Relaxed structures from a DFT study of the aqueous cleavage of the Si-O bond of SiH(OH)2-OSiH3 (a cluster model of hydrogen silsesquioxane) by water (helped by H3PO4); 3 further explicit waters

They can include metastable forms and fragments. Learned potentials proposed many of the starting structures.

The reactants' complex (17 H, 11 O, 1 P and 2 Si atoms, singlet), relaxed in B3LYP-D4 in a continuum of water:
31
pbc="F F F"
O 2.088 0.435 1.616
Si 2.562 1.404 0.37
O 1.399 2.48 -0.016
O 2.926 0.401 -0.864
Si 2.608 -0.204 -2.361
O -1.307 -1.347 2.607
O -2.612 -0.426 0.587
P -1.687 0.432 -0.346
O -0.593 -0.521 -0.954
O -2.57 0.864 -1.553
O -1.115 1.63 0.342
O 0.797 -1.83 0.823
O -3.619 -0.979 -3.03
O -0.169 1.172 2.882
H 1.347 0.756 2.198
H 3.776 2.159 0.71
H 0.449 2.193 0.047
H 3.874 -0.219 -3.131
H 2.096 -1.588 -2.237
H 1.613 0.643 -3.059
H -0.559 -1.745 2.112
H -0.932 -0.5 2.941
H -2.144 -0.815 1.417
H -0.052 -1.069 -0.294
H -2.976 0.12 -2.12
H 1.412 -1.121 1.136
H 1.351 -2.569 0.53
H -4.168 -1.586 -2.506
H -2.936 -1.543 -3.427
H -0.242 1.895 3.523
H -0.615 1.479 2.057

The products' complex (17 H, 11 O, 1 P and 2 Si atoms, singlet), relaxed in B3LYP-D4 in a continuum of water:
31
pbc="F F F"
O 2.34 0.448 1.509
Si 0.885 1.083 1.86
O 0.432 2.253 0.796
O 2.504 -1.318 -0.519
Si 2.46 -2.931 -0.114
O -0.235 -0.14 1.841
O -0.849 -1.645 -0.191
P -0.866 -0.974 -1.606
O 0.47 -0.455 -2.02
O -1.293 -2.125 -2.594
O -2.022 0.068 -1.68
O 1.341 2.107 -1.674
O -2.16 2.014 -0.017
O -2.77 0.518 2.23
H 2.44 -0.189 0.753
H 0.939 1.695 3.196
H 0.813 2.244 -0.135
H 1.736 -3.13 1.165
H 1.793 -3.704 -1.188
H 3.863 -3.379 0.05
H -1.178 0.096 2.092
H -2.045 0.85 -1.015
H -0.559 -1.064 0.59
H 1.782 -0.985 -1.119
H -2.166 -2.527 -2.436
H 0.999 1.21 -1.904
H 0.882 2.718 -2.27
H -2.541 2.825 -0.388
H -1.243 2.242 0.284
H -2.972 1.041 3.021
H -2.782 1.156 1.482

An intermediate (17 H, 11 O, 1 P and 2 Si atoms, singlet), relaxed in B3LYP-D4 in a continuum of water:
31
pbc="F F F"
O 2.41 -0.225 -1.847
Si 1.559 0.858 -0.909
O 1.043 0.313 0.622
O 2.935 1.684 -0.3
Si 3.455 3.194 0.028
O -3.801 -1.633 -0.059
O 0.273 -4.143 0.939
P -0.579 -2.942 0.356
O -0.435 -1.71 1.314
O -2.059 -3.41 0.51
O -0.114 -2.669 -1.029
O -0.001 -0.095 -1.623
O -2.409 0.63 -0.69
O -1.309 1.621 1.562
H 3.369 -0.108 -1.773
H 0.878 2.043 -1.462
H 1.693 0.502 1.318
H 3.423 3.453 1.492
H 2.606 4.213 -0.645
H 4.855 3.353 -0.443
H -4.365 -1.425 0.702
H -3.331 -0.787 -0.279
H 0.052 -4.422 1.846
H 0.182 -0.963 1.019
H -2.774 -2.695 0.297
H -0.896 0.236 -1.329
H -0.019 -1.084 -1.472
H -2.905 1.288 -1.202
H -2.123 1.088 0.145
H -1.182 2.581 1.588
H -0.432 1.253 1.323

An intermediate (17 H, 11 O, 1 P and 2 Si atoms, singlet), relaxed in B3LYP-D4 in a continuum of water:
31
pbc="F F F"
O 2.824 0.211 1.825
Si 1.374 0.559 1.03
O 1.26 1.847 -0.085
O 1.931 -0.514 -0.32
Si 3.101 -1.674 -0.333
O 0.045 -0.51 1.216
O -0.825 -2.102 -0.479
P -1.071 -1.382 -1.837
O 0.228 -0.586 -2.191
O -1.246 -2.526 -2.917
O -2.3 -0.537 -1.896
O -2.358 0.349 2.311
O -1.1 3.085 -0.346
O -2.814 1.246 -0.132
H 2.891 0.63 2.695
H 0.858 1.473 2.129
H 1.58 1.641 -0.977
H 2.961 -2.627 0.796
H 2.931 -2.427 -1.603
H 4.467 -1.096 -0.316
H -0.698 -0.172 1.761
H -2.687 0.87 0.794
H -0.447 -1.464 0.278
H 0.962 -0.564 -1.457
H -0.486 -3.127 -3.01
H -2.41 1.055 2.976
H -2.94 -0.357 2.637
H -1.116 3.506 -1.22
H -0.198 2.664 -0.263
H -2.604 0.515 -0.819
H -2.112 2.011 -0.248
